Relaxed structures: I41/a NbO2(100) on P42/mnm TiO2(100)

1 cell of NbO2(100) on 6 of TiO2(100), with [001] along [001]; the film is strained by +0.6% and −1.2% in the plane and +0.4% along its normal. The learned potential PET-MAD placed the film on the substrate, for up to three pairs of terminations. DFT then relaxed up to 6 Å on each side of the interface, with the rest of the substrate held and the rest of the film rigid, and the same atoms of each slab alone.

The strained slab of I41/a NbO2(100) alone (64 Nb and 128 O atoms), relaxed in r2SCAN+rVV10:
192
Lattice="5.9148 0 0 0 13.7624 0 0 0 40.32" pbc="T T F"
O 0.825 4.574 6.795
O 3.83 4.582 6.771
O 0.863 11.454 6.795
O 3.771 11.462 6.771
O 2.33 2.444 7.916
O 5.262 2.612 7.926
Nb 2.344 4.435 7.902
O 2.345 6.55 7.9
O 5.274 6.718 7.922
O 5.271 9.325 7.916
O 2.34 9.493 7.927
Nb 5.259 11.316 7.9
O 5.257 13.431 7.899
O 2.328 13.599 7.922
Nb 5.271 4.733 8.019
Nb 2.331 11.615 8.02
Nb 0.687 1.142 8.185
Nb 0.999 8.023 8.185
Nb 3.932 1.14 8.363
Nb 3.67 8.021 8.363
O 0.874 4.59 9.424
O 3.795 4.574 9.405
O 0.813 11.475 9.424
O 3.807 11.456 9.406
O 0.84 1.121 10.05
O 0.846 8.002 10.05
O 3.825 1.132 10.193
O 3.777 8.014 10.194
O 2.39 3.013 11.502
O 5.281 3.184 11.514
Nb 1.024 4.556 11.466
O 5.269 5.934 11.467
O 2.396 6.121 11.523
O 5.217 9.895 11.502
O 2.319 10.066 11.513
Nb 0.662 11.44 11.466
O 2.335 12.816 11.469
O 5.202 13.003 11.526
Nb 2.185 0.992 11.604
Nb 5.443 1.232 11.635
Nb 5.416 7.872 11.604
Nb 2.159 8.114 11.635
Nb 3.681 4.564 11.664
Nb 3.921 11.445 11.662
O 3.785 1.116 12.944
O 3.816 8 12.942
O 0.907 1.108 13.124
O 0.78 7.987 13.124
O 0.782 4.614 13.453
O 0.906 11.496 13.454
O 3.816 4.608 13.633
O 3.785 11.487 13.635
Nb 3.95 1.19 14.87
Nb 3.65 8.072 14.869
O 2.328 2.57 15.012
O 5.228 2.725 15.008
Nb 2.155 4.497 15.004
Nb 5.428 4.779 15.008
O 2.381 6.506 15.003
O 5.266 6.686 15.013
O 5.274 9.452 15.014
O 2.361 9.602 15.007
Nb 5.447 11.379 15.003
Nb 2.176 11.662 15.007
O 5.229 13.388 15.002
O 2.332 13.571 15.016
Nb 0.672 1.19 15.138
Nb 1.013 8.064 15.138
O 3.81 4.613 16.394
O 3.79 11.491 16.393
O 0.792 4.598 16.549
O 0.896 11.481 16.548
O 3.748 1.121 16.901
O 3.854 8.007 16.9
O 0.853 1.116 17.056
O 0.834 7.994 17.055
Nb 3.631 4.544 18.311
Nb 3.972 11.418 18.311
Nb 2.464 0.942 18.441
Nb 5.107 1.226 18.445
O 2.288 3.002 18.441
O 5.285 3.151 18.434
O 5.291 5.913 18.436
O 2.255 6.099 18.45
Nb 5.137 7.823 18.442
Nb 2.496 8.104 18.445
O 5.324 9.882 18.44
O 2.316 10.031 18.436
O 2.312 12.797 18.433
O 5.335 12.979 18.447
Nb 0.996 4.529 18.578
Nb 0.693 11.414 18.578
O 0.859 1.118 19.814
O 0.828 7.997 19.815
O 3.738 1.105 19.995
O 3.864 7.989 19.995
O 3.863 4.614 20.325
O 3.74 11.495 20.325
O 0.828 4.606 20.506
O 0.858 11.489 20.504
Nb 0.692 1.191 21.741
Nb 0.993 8.071 21.741
O 2.317 2.571 21.885
O 5.318 2.721 21.878
Nb 2.489 4.498 21.874
Nb 5.134 4.78 21.878
O 2.272 6.506 21.873
O 5.289 6.69 21.887
O 5.285 9.451 21.884
O 2.27 9.606 21.879
Nb 5.113 11.379 21.875
Nb 2.47 11.66 21.879
O 5.338 13.387 21.874
O 2.309 13.567 21.884
Nb 3.97 1.183 22.009
Nb 3.629 8.071 22.009
O 0.833 4.609 23.264
O 0.853 11.494 23.265
O 3.854 4.6 23.419
O 3.749 11.479 23.42
O 0.896 1.125 23.771
O 0.791 8.003 23.772
O 3.792 1.112 23.926
O 3.81 7.997 23.927
Nb 1.015 4.537 25.182
Nb 0.673 11.425 25.183
Nb 2.18 0.941 25.313
Nb 5.453 1.223 25.317
O 2.367 3.001 25.311
O 5.274 3.15 25.307
O 5.27 5.915 25.305
O 2.378 6.097 25.318
Nb 5.421 7.823 25.312
Nb 2.15 8.107 25.316
O 5.245 9.883 25.312
O 2.327 10.032 25.305
O 2.333 12.795 25.307
O 5.213 12.98 25.321
Nb 3.65 4.533 25.449
Nb 3.953 11.41 25.449
O 3.785 1.116 26.686
O 3.816 8 26.685
O 0.907 1.108 26.867
O 0.78 7.987 26.866
O 0.782 4.614 27.196
O 0.906 11.496 27.196
O 3.816 4.608 27.376
O 3.785 11.487 27.377
Nb 3.921 1.212 28.632
Nb 5.397 4.815 28.63
Nb 3.675 8.094 28.632
Nb 2.205 11.694 28.632
Nb 0.646 1.201 28.833
O 2.305 2.573 28.847
O 5.233 2.741 28.79
Nb 2.132 4.537 28.792
O 2.408 6.523 28.823
O 5.259 6.75 28.826
Nb 1.037 8.08 28.831
O 5.29 9.455 28.846
O 2.359 9.624 28.792
Nb 5.467 11.42 28.781
O 5.189 13.404 28.82
O 2.339 13.631 28.83
O 3.864 4.612 30.049
O 3.74 11.497 30.058
O 0.6 4.681 30.239
O 1.08 11.558 30.24
O 0.827 1.119 30.905
O 3.809 1.151 30.914
O 0.855 8.004 30.906
O 3.787 8.037 30.914
Nb 3.655 4.566 31.862
Nb 3.944 11.449 31.871
Nb 1.032 4.567 32.041
Nb 0.657 11.448 32.044
Nb 2.331 0.955 32.295
Nb 5.266 7.835 32.293
Nb 5.259 1.296 32.398
O 2.368 3.115 32.433
O 5.257 3.26 32.373
O 5.241 5.883 32.371
Nb 2.337 8.178 32.4
O 5.233 9.999 32.44
O 2.34 10.142 32.38
O 2.352 12.763 32.381
O 2.367 6.004 32.477
O 5.23 12.886 32.481
O 0.857 1.135 33.523
O 3.782 1.131 33.549
O 0.825 8.015 33.522
O 3.816 8.009 33.548
